Relaxed structures: La4AsS7

In La4AsS7, every As atom was replaced by P, Sb or Bi. Each began in the structure of La4AsS7, and the atoms and the lattice relaxed within its symmetry.

La4AsS7 (P-4m2), unstable to distortion according to a learned potential, relaxed in r2SCAN:
{"group": "P-4m2", "cell": {"a": 4.034, "c": 16.979}, "sites": [["As", "1a", 0, 0, 0], ["La", "2g", 0, 0.5, 0.1459], ["La", "2g", 0, 0.5, 0.6341], ["S", "1b", 0.5, 0.5, 0], ["S", "1c", 0.5, 0.5, 0.5], ["S", "1d", 0, 0, 0.5], ["S", "2g", 0, 0.5, 0.3208], ["S", "2g", 0, 0.5, 0.8124]]}

La4PS7 (P-4m2), unstable to distortion according to a learned potential, relaxed in PBEsol:
{"group": "P-4m2", "cell": {"a": 3.954, "c": 16.66}, "sites": [["La", "2g", 0, 0.5, 0.1419], ["La", "2g", 0, 0.5, 0.6361], ["P", "1a", 0, 0, 0], ["S", "1b", 0.5, 0.5, 0], ["S", "1c", 0.5, 0.5, 0.5], ["S", "1d", 0, 0, 0.5], ["S", "2g", 0, 0.5, 0.3197], ["S", "2g", 0, 0.5, 0.8144]]}

La4PS7 (P-4m2), unstable to distortion according to a learned potential, relaxed in HSE06:
{"group": "P-4m2", "cell": {"a": 3.988, "c": 16.893}, "sites": [["La", "2g", 0, 0.5, 0.1419], ["La", "2g", 0, 0.5, 0.6355], ["P", "1a", 0, 0, 0], ["S", "1b", 0.5, 0.5, 0], ["S", "1c", 0.5, 0.5, 0.5], ["S", "1d", 0, 0, 0.5], ["S", "2g", 0, 0.5, 0.3193], ["S", "2g", 0, 0.5, 0.8139]]}

La4PS7 (P-4m2), unstable to distortion according to a learned potential, relaxed in HISS:
{"group": "P-4m2", "cell": {"a": 3.988, "c": 16.89}, "sites": [["La", "2g", 0, 0.5, 0.1421], ["La", "2g", 0, 0.5, 0.6352], ["P", "1a", 0, 0, 0], ["S", "1b", 0.5, 0.5, 0], ["S", "1c", 0.5, 0.5, 0.5], ["S", "1d", 0, 0, 0.5], ["S", "2g", 0, 0.5, 0.3192], ["S", "2g", 0, 0.5, 0.8137]]}

La4SbS7 (P-4m2), unstable to distortion according to a learned potential, relaxed in PBEsol:
{"group": "P-4m2", "cell": {"a": 4.023, "c": 16.837}, "sites": [["La", "2g", 0, 0.5, 0.1551], ["La", "2g", 0, 0.5, 0.6308], ["S", "1b", 0.5, 0.5, 0], ["S", "1c", 0.5, 0.5, 0.5], ["S", "1d", 0, 0, 0.5], ["S", "2g", 0, 0.5, 0.3255], ["S", "2g", 0, 0.5, 0.8092], ["Sb", "1a", 0, 0, 0]]}

La4SbS7 (P-4m2), unstable to distortion according to a learned potential, relaxed in HSE06:
{"group": "P-4m2", "cell": {"a": 4.062, "c": 17.07}, "sites": [["La", "2g", 0, 0.5, 0.1558], ["La", "2g", 0, 0.5, 0.6292], ["S", "1b", 0.5, 0.5, 0], ["S", "1c", 0.5, 0.5, 0.5], ["S", "1d", 0, 0, 0.5], ["S", "2g", 0, 0.5, 0.325], ["S", "2g", 0, 0.5, 0.8084], ["Sb", "1a", 0, 0, 0]]}

La4SbS7 (P-4m2), unstable to distortion according to a learned potential, relaxed in HISS:
{"group": "P-4m2", "cell": {"a": 4.063, "c": 17.069}, "sites": [["La", "2g", 0, 0.5, 0.1561], ["La", "2g", 0, 0.5, 0.6286], ["S", "1b", 0.5, 0.5, 0], ["S", "1c", 0.5, 0.5, 0.5], ["S", "1d", 0, 0, 0.5], ["S", "2g", 0, 0.5, 0.3249], ["S", "2g", 0, 0.5, 0.8082], ["Sb", "1a", 0, 0, 0]]}

La4BiS7 (P-4m2), unstable to distortion according to a learned potential, relaxed in PBEsol:
{"group": "P-4m2", "cell": {"a": 4.047, "c": 16.922}, "sites": [["Bi", "1a", 0, 0, 0], ["La", "2g", 0, 0.5, 0.1609], ["La", "2g", 0, 0.5, 0.6282], ["S", "1b", 0.5, 0.5, 0], ["S", "1c", 0.5, 0.5, 0.5], ["S", "1d", 0, 0, 0.5], ["S", "2g", 0, 0.5, 0.328], ["S", "2g", 0, 0.5, 0.807]]}

La4BiS7 (P-4m2), unstable to distortion according to a learned potential, relaxed in HSE06:
{"group": "P-4m2", "cell": {"a": 4.092, "c": 17.155}, "sites": [["Bi", "1a", 0, 0, 0], ["La", "2g", 0, 0.5, 0.1622], ["La", "2g", 0, 0.5, 0.6257], ["S", "1b", 0.5, 0.5, 0], ["S", "1c", 0.5, 0.5, 0.5], ["S", "1d", 0, 0, 0.5], ["S", "2g", 0, 0.5, 0.3275], ["S", "2g", 0, 0.5, 0.8061]]}

La4BiS7 (P-4m2), unstable to distortion according to a learned potential, relaxed in HISS:
{"group": "P-4m2", "cell": {"a": 4.093, "c": 17.164}, "sites": [["Bi", "1a", 0, 0, 0], ["La", "2g", 0, 0.5, 0.1628], ["La", "2g", 0, 0.5, 0.6248], ["S", "1b", 0.5, 0.5, 0], ["S", "1c", 0.5, 0.5, 0.5], ["S", "1d", 0, 0, 0.5], ["S", "2g", 0, 0.5, 0.3275], ["S", "2g", 0, 0.5, 0.806]]}

La4SbS7 (P-4m2), held on the lattice of La4AsS7, relaxed in r2SCAN:
{"group": "P-4m2", "cell": {"a": 4.034, "c": 16.981}, "sites": [["La", "2g", 0, 0.5, 0.1544], ["La", "2g", 0, 0.5, 0.6304], ["S", "1b", 0.5, 0.5, 0], ["S", "1c", 0.5, 0.5, 0.5], ["S", "1d", 0, 0, 0.5], ["S", "2g", 0, 0.5, 0.3244], ["S", "2g", 0, 0.5, 0.8087], ["Sb", "1a", 0, 0, 0]]}

La4SbS7 (P-4m2), held on the lattice of La4AsS7, relaxed in PBEsol:
{"group": "P-4m2", "cell": {"a": 3.974, "c": 16.7}, "sites": [["La", "2g", 0, 0.5, 0.1541], ["La", "2g", 0, 0.5, 0.6316], ["S", "1b", 0.5, 0.5, 0], ["S", "1c", 0.5, 0.5, 0.5], ["S", "1d", 0, 0, 0.5], ["S", "2g", 0, 0.5, 0.3251], ["S", "2g", 0, 0.5, 0.8095], ["Sb", "1a", 0, 0, 0]]}

La4SbS7 (P-4m2), held on the lattice of La4AsS7, relaxed in HSE06:
{"group": "P-4m2", "cell": {"a": 4.01, "c": 16.929}, "sites": [["La", "2g", 0, 0.5, 0.1542], ["La", "2g", 0, 0.5, 0.6303], ["S", "1b", 0.5, 0.5, 0], ["S", "1c", 0.5, 0.5, 0.5], ["S", "1d", 0, 0, 0.5], ["S", "2g", 0, 0.5, 0.3245], ["S", "2g", 0, 0.5, 0.8088], ["Sb", "1a", 0, 0, 0]]}

La4SbS7 (P-4m2), held on the lattice of La4AsS7, relaxed in HISS:
{"group": "P-4m2", "cell": {"a": 4.01, "c": 16.927}, "sites": [["La", "2g", 0, 0.5, 0.1544], ["La", "2g", 0, 0.5, 0.6298], ["S", "1b", 0.5, 0.5, 0], ["S", "1c", 0.5, 0.5, 0.5], ["S", "1d", 0, 0, 0.5], ["S", "2g", 0, 0.5, 0.3243], ["S", "2g", 0, 0.5, 0.8087], ["Sb", "1a", 0, 0, 0]]}
